Relaxed structures from a DFT study of interstitial P in B4C (Cm)

They can include metastable forms and reference structures, such as a clean host or a free molecule. Learned potentials proposed many of the starting structures, and made any amorphous part.

A periodic cell (B252C63P, charge -3), relaxed in r2SCAN:
316
Lattice="1.4589 0 13.2618 -10.6971 -8.391 -4.4211 10.6971 -8.391 4.4211" pbc="T T T"
B -8.329 -9.319 -3.055
B -8.317 -7.509 -3.067
B -5.37 -9.775 -2.152
B -5.374 -7.024 -2.139
B -4.495 -11.193 -1.631
B -8.883 -8.41 -1.62
B -4.498 -5.598 -1.611
B -6.29 -11.196 -1.523
B -6.295 -5.597 -1.503
C -5.24 -8.404 -1.318
B -2.194 -5.6 -0.855
B -2.206 -11.179 -0.844
B -6.582 -8.392 -0.843
C -3.545 -11.191 -0.34
C -7.921 -8.387 -0.338
C -3.529 -5.592 -0.34
C -2.638 -2.766 -0.058
C -2.637 -13.982 -0.024
B 0 -11.194 0.014
B -4.366 -8.401 -0.003
C -2.627 -8.409 -0.024
B -0.007 -0.007 0.016
B 0.938 -7.039 0.441
B 0.873 -15.355 0.536
B 0.875 -12.629 0.535
B -3.496 -12.547 0.523
B -7.87 -9.751 0.517
B -3.495 -9.831 0.528
B 0.865 -9.753 0.539
B -7.864 -7.027 0.532
B -3.477 -6.969 0.513
B -3.482 -4.196 0.479
B 0.901 -4.152 0.493
B 0.857 -1.449 0.546
B -1.992 -14.884 1.345
B -1.991 -13.085 1.346
B -6.361 -10.285 1.335
B -1.954 -7.513 1.339
B -6.344 -6.49 1.345
B -0.49 -6.523 1.329
B 2.45 -6.491 1.257
B 2.429 -4.682 1.288
B -1.973 -3.666 1.312
B -1.997 -1.873 1.325
B -0.571 -15.876 1.442
B -0.568 -12.101 1.441
B 2.381 -12.082 1.353
B -0.575 -10.288 1.445
B 2.365 -10.272 1.36
B -4.94 -9.3 1.428
B -1.987 -9.303 1.361
B -4.934 -7.487 1.421
B -0.531 -4.7 1.386
B -0.578 -0.908 1.446
B 1.068 -7.065 2.153
B -3.419 -6.967 2.234
B -3.432 -4.171 2.186
B 0.997 -4.177 2.245
B 0.947 -15.369 2.283
B -3.429 -12.559 2.272
B 0.946 -12.607 2.284
B 5.315 -12.563 2.291
B -7.794 -9.758 2.267
B -3.433 -9.809 2.281
B 5.318 -9.805 2.259
B 0.906 -9.732 2.31
B -7.775 -7.008 2.281
B 5.332 -6.966 2.256
B 5.332 -4.224 2.269
B 0.914 -1.462 2.312
B 0.201 -5.656 2.733
B 1.917 -5.606 2.694
B -2.554 -13.982 2.788
B 1.81 -11.175 2.796
B -2.548 -8.404 2.823
B 6.196 -8.385 2.776
B -2.562 -2.754 2.766
B 0.016 -11.178 2.916
B -4.362 -8.383 2.908
B 4.397 -8.383 2.884
C -3.292 -5.528 2.886
C 1.082 -13.989 3.109
C -3.3 -11.193 3.109
C 5.436 -11.171 3.089
C -7.68 -8.391 3.095
C 0.961 -8.356 3.089
C 5.464 -5.599 3.09
C 1.008 -2.84 3.142
B -0.261 -13.974 3.579
B -4.64 -11.173 3.582
B 4.099 -11.184 3.581
B -9.022 -8.391 3.566
B 8.484 -8.39 3.572
B 4.124 -5.594 3.575
B -0.372 -7.851 3.725
B -0.306 -3.028 3.814
C -0.416 -6.327 3.985
B -4.365 -5.785 3.954
C -1.603 -13.978 4.076
C -5.981 -11.19 4.078
C 2.763 -11.189 4.086
C 7.142 -8.372 4.065
C -5.897 -5.63 4.09
P -1.982 -5.551 4.062
C 2.783 -5.595 4.06
C -1.678 -2.662 4.066
C -1.709 -8.462 4.18
B 1.955 -13.985 4.431
C 3.684 -13.985 4.404
B -2.44 -11.208 4.445
C -0.701 -11.195 4.41
B 6.318 -11.163 4.396
B -6.847 -8.41 4.44
C -5.123 -8.42 4.412
B 1.887 -8.378 4.384
C 3.659 -8.387 4.371
B 6.327 -5.591 4.415
B 1.949 -2.801 4.415
C 3.68 -2.799 4.387
B 2.8 -9.812 4.927
B 7.192 -9.733 4.922
B 2.807 -6.963 4.922
B 7.197 -7.023 4.939
B 2.812 -4.233 4.937
B -1.521 -4.004 4.944
B -1.551 -12.629 4.954
B 2.827 -12.549 4.955
B -5.949 -9.837 4.951
B -1.573 -9.793 4.961
B -6.015 -6.961 4.96
B -2.007 -7.271 5.155
B -3.415 -6.198 5.168
B -0.011 -6.437 5.642
B 4.318 -9.283 5.742
B 4.323 -7.491 5.747
B -0.038 -15.867 5.771
B 4.351 -13.082 5.765
B -0.04 -12.095 5.775
B 5.756 -12.075 5.821
B -0.057 -10.294 5.77
B 5.743 -10.263 5.829
B -4.468 -9.339 5.815
B 1.363 -9.296 5.843
B -4.502 -7.567 5.82
B 5.75 -6.501 5.843
B 5.754 -4.683 5.846
B -0.045 -4.565 5.8
B 4.331 -3.695 5.755
B 1.391 -1.873 5.848
B -0.047 -0.886 5.76
B 1.396 -14.889 5.866
B 1.391 -13.081 5.867
B -2.994 -12.118 5.872
B -3.009 -10.31 5.893
B -7.414 -9.327 5.86
B -7.413 -7.51 5.867
B 1.371 -7.472 5.86
B -3.077 -4.647 5.913
B 1.393 -3.675 5.886
B -2.995 -6.916 6.55
B -1.476 -12.618 6.704
B 2.919 -12.569 6.703
B -5.92 -9.845 6.715
B -1.477 -9.767 6.729
B 2.889 -9.81 6.678
B 7.254 -9.747 6.67
B -1.308 -7.099 6.712
B -5.9 -7.001 6.719
B 2.896 -6.97 6.676
B 7.265 -7.011 6.688
B -1.537 -4.163 6.691
B 2.906 -4.213 6.687
B 3.85 -13.984 7.232
B -0.605 -11.197 7.219
B 3.765 -8.391 7.196
B -0.559 -5.542 7.152
B 3.78 -2.793 7.203
B 2.011 -13.986 7.338
B -2.395 -11.194 7.342
B 6.341 -11.183 7.297
B -5.075 -8.45 7.294
B -6.831 -8.427 7.346
B 1.966 -8.394 7.315
B 10.715 -8.4 7.335
B 6.347 -5.592 7.314
B 1.989 -2.785 7.323
B -2.341 -5.585 7.436
C -1.336 -13.988 7.533
C -5.732 -11.22 7.532
C 3.028 -11.184 7.512
C 7.396 -8.377 7.516
C -5.722 -5.603 7.532
C 3.037 -5.593 7.5
C -1.378 -2.765 7.516
C -1.328 -8.426 7.575
B -2.821 -8.108 7.691
B 1.684 -11.186 7.986
B 6.051 -8.402 7.983
B 1.688 -5.605 7.955
C 0.352 -11.2 8.508
C -4.051 -8.423 8.516
C 4.714 -8.399 8.49
C 0.364 -5.606 8.485
B -0.47 -13.988 8.849
C 1.264 -13.99 8.826
B -4.839 -11.189 8.841
C -3.112 -11.186 8.823
B 3.896 -11.202 8.839
C 5.626 -11.196 8.814
C -7.528 -8.409 8.836
C 1.245 -8.404 8.816
B 8.26 -8.356 8.845
C 10.002 -8.364 8.825
B 3.895 -5.596 8.824
C 5.629 -5.593 8.803
B -0.499 -2.796 8.825
C 1.244 -2.796 8.803
B -0.506 -8.428 8.863
B -4.845 -5.607 8.857
C -3.083 -5.576 8.884
B 4.771 -7.034 9.348
B 0.386 -4.238 9.34
B 0.392 -15.424 9.371
B 4.774 -12.656 9.36
B -3.97 -12.623 9.36
B 0.401 -12.554 9.372
B 0.397 -9.838 9.374
B 4.764 -9.76 9.36
B 9.129 -9.767 9.356
B -3.97 -9.739 9.36
B -3.998 -7.062 9.374
B 0.386 -6.973 9.353
B 9.149 -6.937 9.368
B -3.989 -4.165 9.384
B 4.771 -4.161 9.351
B 0.38 -1.365 9.353
B 1.891 -14.894 10.196
B 1.905 -13.092 10.193
B -2.469 -12.091 10.188
B 6.255 -12.047 10.219
B -2.471 -10.291 10.185
B 6.265 -10.267 10.195
B 1.901 -9.301 10.177
B 1.901 -7.502 10.173
B -2.478 -6.503 10.207
B 6.277 -6.489 10.172
B -2.484 -4.691 10.222
B 6.279 -4.698 10.177
B 1.893 -3.699 10.171
B 1.879 -1.907 10.175
B -1.048 -14.896 10.277
B -1.046 -13.08 10.279
B 3.327 -12.106 10.271
B -5.422 -10.289 10.272
B 3.318 -10.285 10.271
B -1.049 -9.314 10.291
B 7.691 -9.267 10.282
B -1.052 -7.493 10.282
B 7.702 -7.458 10.277
B -5.431 -6.509 10.286
B 3.326 -6.509 10.254
B 3.325 -4.686 10.253
B -1.059 -3.706 10.264
B -1.058 -1.889 10.261
B 0.46 -15.411 11.123
B 0.469 -12.568 11.121
B 4.834 -12.611 11.119
B 0.473 -9.823 11.117
B 4.824 -9.76 11.113
B 9.208 -9.794 11.106
B 0.469 -6.978 11.1
B 4.844 -7.016 11.094
B 9.221 -6.957 11.118
B 0.457 -4.221 11.09
B 4.843 -4.177 11.098
B 0.457 -1.376 11.103
B 1.343 -13.991 11.641
B 5.689 -11.174 11.648
B 1.347 -8.402 11.618
B 10.09 -8.383 11.629
B 5.718 -5.596 11.614
B 1.328 -2.799 11.618
B -0.454 -13.987 11.749
B -0.447 -8.401 11.748
B 8.297 -8.379 11.741
B 3.931 -5.589 11.706
B -0.461 -2.789 11.723
B 3.906 -11.187 11.752
C 0.597 -11.196 11.948
C 4.984 -8.38 11.928
C 0.601 -5.593 11.908
B 3.636 -13.993 12.432
B 7.974 -11.233 12.383
B 3.64 -8.419 12.389
B 8.012 -5.58 12.402
B 3.62 -2.793 12.414
C 2.292 -13.993 12.932
C 6.649 -11.197 12.931
C 2.306 -8.423 12.888
C 11.037 -8.388 12.923
C 6.671 -5.592 12.903
C 2.277 -2.785 12.905
C 3.185 -11.19 13.248
B 5.856 -8.393 13.244
C 7.584 -8.393 13.228
B 1.501 -5.597 13.204
C 3.235 -5.583 13.175
B 6.712 -9.834 13.778
B 6.733 -6.956 13.766
B 8.22 -9.291 14.596
B 8.228 -7.491 14.597
B 5.263 -13.082 14.706
B 5.265 -9.292 14.681
B 5.298 -7.478 14.656
B 5.291 -3.706 14.678
C 11.287 -8.399 16.366

A periodic cell (B96C24P, charge +3), relaxed in HSE06:
121
Lattice="-4.8622 0 8.8409 -8.7521 -5.594 -0.0004 8.7521 -5.594 0.0004" pbc="T T T"
B 0.691 -9.811 0.481
B -3.52 -6.971 0.499
B 0.732 -6.988 0.491
B 5.273 -6.943 0.509
B -3.472 -4.271 0.507
B 0.853 -4.151 0.485
B 5.228 -4.238 0.498
B 0.854 -1.454 0.483
B -2.031 -9.302 1.304
B -2.023 -7.506 1.301
B -6.382 -6.546 1.329
B 2.341 -6.428 1.299
B -6.443 -4.805 1.31
B 2.37 -4.67 1.308
B -1.986 -3.711 1.329
B -1.989 -1.915 1.325
B -0.657 -10.333 1.423
B -4.943 -7.499 1.416
B -0.646 -6.47 1.424
B -0.581 -4.677 1.41
B 3.803 -3.704 1.415
B -0.589 -0.942 1.417
B 3.873 -7.478 1.464
B -4.831 -3.722 1.484
B 2.407 -8.56 1.605
B 0.877 -6.938 2.223
B -7.888 -4.273 2.228
B 0.932 -4.165 2.239
B 0.923 -1.454 2.244
B -3.426 -6.984 2.254
B -3.383 -4.241 2.299
B 5.319 -4.224 2.252
B -3.395 -1.377 2.294
B -2.517 -8.402 2.76
B -6.957 -5.648 2.781
B 1.808 -5.571 2.771
B -2.486 -2.804 2.788
B -4.34 -8.401 2.897
C 1.324 -8.397 2.884
B -8.761 -5.645 2.915
B 0.002 -5.572 2.908
B -4.242 -2.802 2.982
C -3.289 -5.616 3.085
C 5.46 -5.594 3.082
C 1.074 -2.811 3.051
B -0.115 -8.404 3.29
B -4.63 -5.649 3.578
B 4.119 -5.561 3.573
B -0.245 -2.81 3.598
C -1.434 -8.4 3.979
C -5.99 -5.602 4.035
C 2.763 -5.602 4.037
C -1.586 -2.803 4.089
B -2.43 -11.181 4.405
C -5.091 -8.399 4.365
C -9.468 -5.609 4.392
B -2.42 -5.621 4.403
C -0.703 -5.596 4.388
B -6.764 -2.808 4.375
C -5.043 -2.809 4.394
B 1.934 -2.806 4.378
B -1.521 -9.74 4.893
B -1.515 -7.059 4.89
B -5.953 -6.966 4.903
B 2.824 -6.954 4.906
B -5.928 -4.253 4.909
B -1.565 -4.173 4.934
B 2.8 -4.239 4.903
B -1.572 -1.438 4.937
B -4.447 -9.297 5.728
B -4.444 -7.503 5.724
B -8.822 -6.501 5.747
B -0.048 -6.503 5.742
B -8.805 -4.702 5.743
B -0.061 -4.707 5.742
B -4.425 -3.719 5.742
B -4.424 -1.9 5.736
B -3.002 -10.252 5.813
B -7.408 -7.487 5.803
B 1.369 -7.49 5.791
B -2.998 -6.541 5.813
B -3.003 -4.708 5.823
B -7.385 -3.713 5.797
B 1.345 -3.71 5.806
B -3.01 -0.896 5.83
B -5.903 -6.968 6.638
B 2.88 -6.979 6.646
B -5.873 -4.226 6.649
B 2.85 -4.235 6.638
B -1.498 -9.762 6.668
B -1.489 -7.028 6.661
B -1.493 -4.182 6.672
B -1.501 -1.424 6.676
B -5.073 -8.395 7.129
B -9.376 -5.594 7.192
B -0.619 -5.606 7.189
B -4.992 -2.805 7.171
B -6.835 -8.398 7.265
B -11.174 -5.584 7.282
B -2.415 -5.611 7.277
B -6.777 -2.805 7.272
C -1.326 -8.39 7.53
C -5.761 -5.598 7.469
C 2.986 -5.609 7.465
C -1.369 -2.804 7.494
B -7.107 -5.622 7.937
B 1.639 -5.587 7.934
B -2.718 -2.806 7.943
C -4.312 -8.404 8.466
C -8.433 -5.605 8.489
C 0.318 -5.605 8.492
C -4.058 -2.801 8.469
P -2.669 -8.379 8.55
C -7.535 -8.401 8.773
C -11.931 -5.596 8.765
B -4.909 -5.571 8.786
C -3.163 -5.59 8.763
B 3.821 -5.644 8.792
B -9.115 -2.808 8.795
C -7.476 -2.807 8.789
B -0.503 -2.807 8.813

A periodic cell (B96C24P, charge +2, net moment 1 μB), relaxed in HSE06:
121
Lattice="-4.8622 0 8.8409 -8.7521 -5.594 -0.0004 8.7521 -5.594 0.0004" pbc="T T T"
B -4.342 -8.38 0.01
B 0.914 -1.435 0.446
B 0.869 -9.721 0.489
B -3.476 -6.955 0.527
B 0.873 -7.008 0.517
B 5.249 -6.945 0.512
B -3.512 -4.234 0.499
B 5.261 -4.233 0.51
B 0.883 -4.139 0.504
B -1.987 -9.284 1.331
B -1.979 -7.482 1.344
B -6.344 -6.479 1.287
B 2.378 -6.479 1.341
B -6.361 -4.672 1.295
B 2.378 -4.679 1.336
B -2.006 -3.702 1.325
B -1.997 -1.902 1.323
B -0.548 -0.93 1.338
B -0.563 -10.261 1.363
B -4.932 -7.473 1.402
B 3.802 -7.472 1.411
B -0.566 -6.481 1.423
B -0.569 -4.666 1.413
B -4.947 -3.693 1.401
B 3.808 -3.697 1.414
B 0.974 -9.734 2.215
B -3.445 -4.223 2.248
B 0.992 -1.436 2.181
B -3.423 -6.964 2.264
B 0.941 -7 2.263
B 5.315 -6.967 2.258
B 5.329 -4.216 2.259
B 0.935 -4.148 2.264
B -8.623 -5.603 2.668
B -6.881 -5.584 2.719
B -2.551 -8.388 2.784
B 1.813 -5.57 2.781
B -2.583 -2.808 2.763
B -4.345 -8.384 2.881
B 0.021 -5.579 2.893
B -4.376 -2.791 2.883
C 1.054 -8.39 3.076
C -3.295 -5.592 3.08
C 5.439 -5.596 3.087
C 1.041 -2.752 3.091
B -4.639 -5.553 3.548
B -0.287 -8.377 3.558
B 4.082 -5.595 3.554
B -0.322 -2.817 3.55
C -5.983 -5.559 4.049
C -1.619 -8.386 4.099
C 2.748 -5.563 4.077
C -1.677 -2.844 4.082
C -5.062 -8.363 4.366
B 1.913 -8.374 4.407
B -6.798 -8.341 4.393
P -9.328 -5.711 4.354
B -2.438 -5.603 4.402
C -0.703 -5.593 4.386
C -5.115 -2.778 4.375
B 6.221 -5.619 4.459
B -1.558 -7.017 4.941
B -5.842 -6.926 4.899
B 2.752 -6.928 4.927
B -5.949 -4.208 4.931
B -1.569 -4.202 4.918
B 2.811 -4.194 4.92
B -1.613 -9.716 4.981
B -1.859 -1.618 5.075
B -4.434 -9.248 5.739
B -4.382 -7.477 5.746
B -0.048 -4.682 5.747
B -4.448 -3.673 5.74
B -4.547 -1.875 5.73
B 1.352 -7.458 5.849
B -7.218 -7.385 5.838
B -2.987 -6.491 5.85
B -0.056 -6.475 5.76
C -8.375 -6.282 5.799
B -3.02 -4.676 5.839
B 1.378 -3.648 5.836
B -3.242 -0.845 5.844
B -3.055 -10.247 5.867
B -8.706 -4.626 5.913
B -7.355 -3.635 5.886
B -9.36 -7.35 6.298
B -5.86 -9.774 6.667
B -1.484 -9.774 6.71
B -1.479 -7.007 6.685
B -5.777 -6.927 6.683
B 2.849 -6.942 6.684
B -5.853 -4.19 6.688
B -1.512 -4.196 6.669
B -1.996 -1.416 6.866
B -4.958 -8.362 7.194
B -9.417 -5.691 7.235
B -0.61 -5.582 7.211
B -4.977 -2.772 7.197
B -6.74 -8.356 7.322
B -2.415 -5.59 7.334
B -11.29 -5.499 7.346
B -6.771 -2.765 7.338
C -1.173 -2.77 7.42
C -1.345 -8.388 7.504
C -5.725 -5.564 7.512
C 3.015 -5.555 7.477
B -2.625 -2.772 7.808
B -2.682 -8.346 8.007
B -7.076 -5.583 7.985
B 1.676 -5.581 7.97
C -3.943 -2.809 8.441
C -4.028 -8.36 8.485
C -8.435 -5.619 8.482
C 0.341 -5.585 8.491
C -7.477 -8.373 8.813
B -0.476 -8.383 8.823
B -4.857 -5.571 8.834
C -3.134 -5.577 8.819
B 3.884 -5.577 8.79
C -11.914 -5.54 8.804
C -7.509 -2.788 8.809

A periodic cell (B96C24P, charge +1), relaxed in HSE06:
121
Lattice="-4.8622 0 8.8409 -8.7521 -5.594 -0.0004 8.7521 -5.594 0.0004" pbc="T T T"
B 0.851 -9.719 0.501
B -3.47 -6.953 0.524
B 0.871 -7.005 0.512
B 5.244 -6.947 0.514
B -3.51 -4.237 0.498
B 5.262 -4.228 0.504
B 0.884 -4.136 0.498
B 0.902 -1.429 0.453
B -1.991 -9.281 1.331
B -1.978 -7.481 1.343
B -6.357 -6.475 1.292
B 2.376 -6.478 1.336
B -6.376 -4.672 1.301
B 2.378 -4.68 1.331
B -2.009 -3.701 1.326
B -2.005 -1.903 1.328
B -0.561 -0.929 1.348
B -0.576 -10.26 1.374
B -4.933 -7.471 1.395
B 3.798 -7.474 1.41
B -0.566 -6.48 1.422
B -0.571 -4.664 1.412
B -4.953 -3.696 1.397
B 3.809 -3.694 1.404
B 0.961 -9.735 2.225
B -3.449 -4.225 2.245
B 0.983 -1.432 2.187
B -3.423 -6.966 2.262
B 0.941 -7.001 2.261
B 5.309 -6.968 2.261
B 5.327 -4.216 2.25
B 0.936 -4.149 2.261
B -8.645 -5.601 2.679
B -6.894 -5.586 2.725
B -2.55 -8.39 2.783
B 1.818 -5.573 2.778
B -2.588 -2.812 2.766
B -4.341 -8.389 2.872
B 0.025 -5.58 2.889
B -4.381 -2.794 2.882
C 1.045 -8.386 3.085
C -3.294 -5.595 3.079
C 5.435 -5.591 3.076
C 1.04 -2.756 3.093
B -4.638 -5.552 3.546
B -0.294 -8.405 3.578
B 4.097 -5.603 3.586
B -0.321 -2.813 3.568
C -5.98 -5.562 4.048
C -1.626 -8.402 4.104
C 2.75 -5.574 4.079
C -1.683 -2.849 4.076
B -6.779 -8.352 4.384
C -5.047 -8.376 4.359
B 1.902 -8.381 4.419
P -9.296 -5.776 4.378
B -2.431 -5.606 4.401
C -0.699 -5.595 4.383
C -5.123 -2.785 4.377
B 6.207 -5.601 4.464
B -1.553 -7.025 4.938
B -5.817 -6.941 4.887
B 2.75 -6.935 4.932
B -5.954 -4.213 4.938
B -1.568 -4.197 4.915
B 2.818 -4.203 4.919
B -1.604 -9.766 4.968
B -1.822 -1.598 5.072
B -4.424 -9.257 5.737
B -4.367 -7.485 5.743
C -8.268 -6.263 5.708
B -0.046 -4.676 5.743
B -4.446 -3.678 5.738
B -4.538 -1.88 5.725
B -7.195 -7.395 5.813
B -2.977 -6.493 5.846
B -0.053 -6.472 5.759
B -3.015 -4.678 5.836
B 1.387 -3.648 5.829
B -3.233 -0.853 5.815
B -3.062 -10.264 5.871
B 1.355 -7.457 5.86
B -7.364 -3.632 5.914
B -8.67 -4.683 5.987
B -9.352 -7.222 6.294
B -5.853 -9.775 6.665
B -1.476 -7.004 6.683
B -5.763 -6.936 6.673
B 2.859 -6.943 6.686
B -10.217 -4.189 6.707
B -5.847 -4.192 6.69
B -1.508 -4.177 6.664
B -1.966 -1.36 6.897
B -4.949 -8.366 7.19
B -0.61 -5.575 7.206
B -4.966 -2.773 7.196
B -6.732 -8.356 7.312
B -9.547 -5.673 7.336
B -2.413 -5.583 7.327
B -6.761 -2.763 7.346
B -11.331 -5.474 7.372
C -1.169 -2.747 7.407
C -1.342 -8.386 7.496
C -5.739 -5.572 7.507
C 3.011 -5.555 7.478
B -2.604 -2.725 7.824
B -7.129 -5.598 7.876
B -2.679 -8.362 7.997
B 1.671 -5.582 7.964
C -3.934 -2.8 8.441
C -4.023 -8.363 8.488
C -8.453 -5.619 8.487
C 0.339 -5.586 8.49
B -9.201 -8.376 8.837
C -7.472 -8.37 8.807
B -0.479 -8.384 8.82
B -4.874 -5.57 8.831
C -3.14 -5.574 8.812
B 3.863 -5.572 8.804
C -11.955 -5.527 8.816
C -7.509 -2.789 8.812

A periodic cell (B96C24P, net moment 1 μB), relaxed in HSE06:
121
Lattice="-4.8622 0 8.8409 -8.7521 -5.594 -0.0004 8.7521 -5.594 0.0004" pbc="T T T"
C -2.62 -8.406 0.009
B 0.03 -5.601 0.047
C 1.749 -5.603 0.027
B -4.316 -2.801 0.035
C -2.591 -2.796 0.02
B 4.413 -2.836 0.041
B 0.966 -9.737 0.451
B -3.453 -4.24 0.546
B 0.926 -1.43 0.514
B -3.475 -6.987 0.556
B 0.888 -7.034 0.57
B 5.299 -6.962 0.568
B 5.29 -4.259 0.563
B 0.884 -4.161 0.581
B -0.481 -10.226 1.337
B -6.317 -6.505 1.327
B -6.285 -4.69 1.28
B -1.95 -9.285 1.361
B -4.912 -7.508 1.448
B -1.972 -7.496 1.377
B 2.387 -6.508 1.393
B 2.384 -4.7 1.395
B -4.886 -3.711 1.435
B -1.956 -3.714 1.382
B -1.941 -1.905 1.392
B -0.501 -0.882 1.4
B 3.839 -7.489 1.462
B -0.549 -6.508 1.474
B -0.546 -4.699 1.477
B 3.837 -3.734 1.473
B 1.102 -9.701 2.158
B -7.721 -7.015 2.233
B -3.385 -9.833 2.308
B -3.416 -6.986 2.301
B 0.936 -7.042 2.337
B -3.401 -4.242 2.293
B 0.93 -4.146 2.342
B -3.394 -1.4 2.312
B -6.857 -5.565 2.738
B -8.581 -5.471 2.691
B -2.532 -8.393 2.826
B 1.824 -5.598 2.827
B -2.525 -2.842 2.841
B -4.334 -8.408 2.928
B -4.322 -2.815 2.92
B 0.033 -5.606 2.952
C 1.041 -8.433 3.113
C -3.291 -5.615 3.128
C 5.501 -5.623 3.142
C 0.987 -2.752 3.117
B -0.317 -8.921 3.583
B -4.634 -5.609 3.606
B 4.145 -5.6 3.598
B -0.365 -2.32 3.691
C -1.62 -8.35 4.127
C -5.983 -5.585 4.102
C 2.801 -5.594 4.101
B -9.36 -4.994 4.138
C -1.675 -2.964 4.17
C -9.395 -6.52 4.292
C -5.087 -8.393 4.41
C -0.688 -5.628 4.44
B -6.792 -2.795 4.41
C -5.052 -2.807 4.413
B 1.904 -2.795 4.416
B -2.328 -0.074 4.428
B -2.434 -5.641 4.468
B -1.8 -9.634 4.987
B -5.949 -6.966 4.962
B -1.53 -7.034 4.959
B 2.846 -6.956 4.954
B -1.552 -4.258 4.972
B -5.881 -4.225 4.965
B 2.818 -4.228 4.951
B -1.805 -1.696 5.065
B -4.447 -9.293 5.788
B -4.43 -7.502 5.778
B -8.838 -6.712 5.824
B -0.037 -6.512 5.799
B -0.043 -4.728 5.801
P -8.709 -4.62 5.834
B -4.383 -3.711 5.795
B -4.422 -1.912 5.79
B -3.042 -10.297 5.932
B -7.359 -7.543 5.919
B 1.415 -7.446 5.876
B -2.987 -6.538 5.891
B -2.98 -4.733 5.899
B 1.379 -3.732 5.873
B -7.203 -3.581 5.948
B -3.033 -0.93 5.934
B -5.855 -6.976 6.72
B -1.466 -7.038 6.722
B -5.789 -4.219 6.742
B -1.471 -4.221 6.732
B 2.895 -4.223 6.704
B -5.826 -1.367 6.712
B -1.578 -9.752 6.799
B -1.545 -1.494 6.794
B -4.981 -8.391 7.225
B -4.938 -2.792 7.243
B -9.405 -5.678 7.295
B -0.592 -5.624 7.253
B -6.759 -8.417 7.361
B -11.182 -5.629 7.361
B -2.393 -5.625 7.374
B -6.705 -2.761 7.394
C 3.056 -5.592 7.513
C -1.321 -8.392 7.584
C -5.708 -5.597 7.556
C -1.344 -2.869 7.592
B -2.672 -8.32 8.026
B 1.715 -5.596 8.009
B -7.036 -5.641 8.071
B -2.677 -2.856 8.075
C -4.017 -8.356 8.485
C -8.4 -5.62 8.523
C 0.38 -5.612 8.533
C -4.024 -2.806 8.536
B -13.564 -5.584 8.81
C -11.841 -5.595 8.805

A periodic cell (B96C24P, charge -1), relaxed in HSE06:
121
Lattice="-4.8622 0 8.8409 -8.7521 -5.594 -0.0004 8.7521 -5.594 0.0004" pbc="T T T"
B -4.337 -8.429 0.041
C -2.619 -8.405 0.012
B 0.027 -5.603 0.049
C 1.749 -5.605 0.029
B -4.318 -2.802 0.036
C -2.591 -2.797 0.021
B 0.966 -9.743 0.457
B -3.454 -4.242 0.544
B 0.934 -1.432 0.51
B -3.474 -6.984 0.554
B 0.892 -7.037 0.571
B 5.301 -6.965 0.57
B 5.293 -4.256 0.567
B 0.887 -4.163 0.579
B -0.475 -10.24 1.347
B -6.313 -6.507 1.322
B -6.288 -4.691 1.283
B -1.945 -9.288 1.367
B -4.909 -7.508 1.448
B -1.97 -7.496 1.376
B 2.389 -6.511 1.396
B 2.386 -4.704 1.395
B -4.887 -3.712 1.435
B -1.956 -3.717 1.381
B -1.937 -1.909 1.392
B -0.493 -0.89 1.399
B 3.841 -7.491 1.463
B -0.547 -6.51 1.475
B -0.543 -4.7 1.477
B 3.839 -3.733 1.473
B 1.097 -9.714 2.167
B -7.712 -7.023 2.228
B -3.382 -9.832 2.31
B -3.415 -6.986 2.3
B 0.937 -7.049 2.34
B -3.401 -4.242 2.294
B 0.934 -4.149 2.34
B -3.39 -1.402 2.313
B -6.858 -5.574 2.739
B -8.588 -5.501 2.712
B -2.528 -8.387 2.829
B 1.827 -5.601 2.828
B -2.52 -2.847 2.844
B -4.333 -8.408 2.93
B -4.321 -2.814 2.921
B 0.034 -5.607 2.954
C 1.027 -8.44 3.115
C -3.294 -5.615 3.132
C 5.501 -5.623 3.135
C 0.994 -2.759 3.111
B -0.34 -8.92 3.608
B -4.637 -5.609 3.611
B 4.154 -5.6 3.612
B -0.36 -2.328 3.693
C -1.632 -8.328 4.134
C -5.985 -5.587 4.107
C 2.805 -5.594 4.104
B -9.36 -4.96 4.145
C -1.667 -2.966 4.166
C -9.371 -6.527 4.273
C -5.086 -8.392 4.416
C -0.692 -5.625 4.445
B -6.8 -2.795 4.412
C -5.055 -2.807 4.415
B 1.906 -2.798 4.416
B -2.327 -0.071 4.426
B -2.438 -5.634 4.476
B -1.833 -9.648 4.955
B -5.953 -6.97 4.965
B -1.544 -7.027 4.967
B 2.847 -6.958 4.957
B -1.557 -4.251 4.977
B -5.886 -4.22 4.968
B 2.824 -4.227 4.956
B -1.819 -1.666 5.035
B -4.445 -9.288 5.808
B -4.435 -7.5 5.786
B -8.832 -6.732 5.766
B -0.042 -6.511 5.803
B -0.046 -4.728 5.804
P -8.693 -4.624 5.806
B -4.386 -3.706 5.797
B -4.418 -1.906 5.797
B -3.043 -10.264 5.93
B -7.364 -7.552 5.923
B 1.415 -7.443 5.881
B -2.992 -6.53 5.902
B -2.982 -4.726 5.907
B 1.381 -3.736 5.875
B -3.029 -0.934 5.911
B -7.208 -3.576 5.96
B -5.863 -6.976 6.723
B -1.47 -7.038 6.728
B -5.791 -4.214 6.744
B -1.471 -4.214 6.737
B 2.895 -4.222 6.71
B -5.825 -1.365 6.714
B -1.567 -9.761 6.796
B -1.518 -1.487 6.769
B -4.988 -8.388 7.234
B -4.937 -2.789 7.245
B -9.421 -5.662 7.286
B -11.186 -5.624 7.342
B -0.595 -5.622 7.256
B -6.762 -8.418 7.363
B -2.394 -5.623 7.378
B -6.703 -2.757 7.396
C 3.058 -5.592 7.518
C -1.318 -8.395 7.586
C -5.714 -5.594 7.56
C -1.335 -2.86 7.591
B -2.677 -8.358 8.001
B 1.717 -5.596 8.011
B -7.052 -5.638 8.053
B -2.671 -2.832 8.056
C -4.016 -8.359 8.489
C -8.409 -5.619 8.518
C 0.381 -5.612 8.535
C -4.015 -2.81 8.532
B -13.558 -5.588 8.813
C -11.835 -5.598 8.798
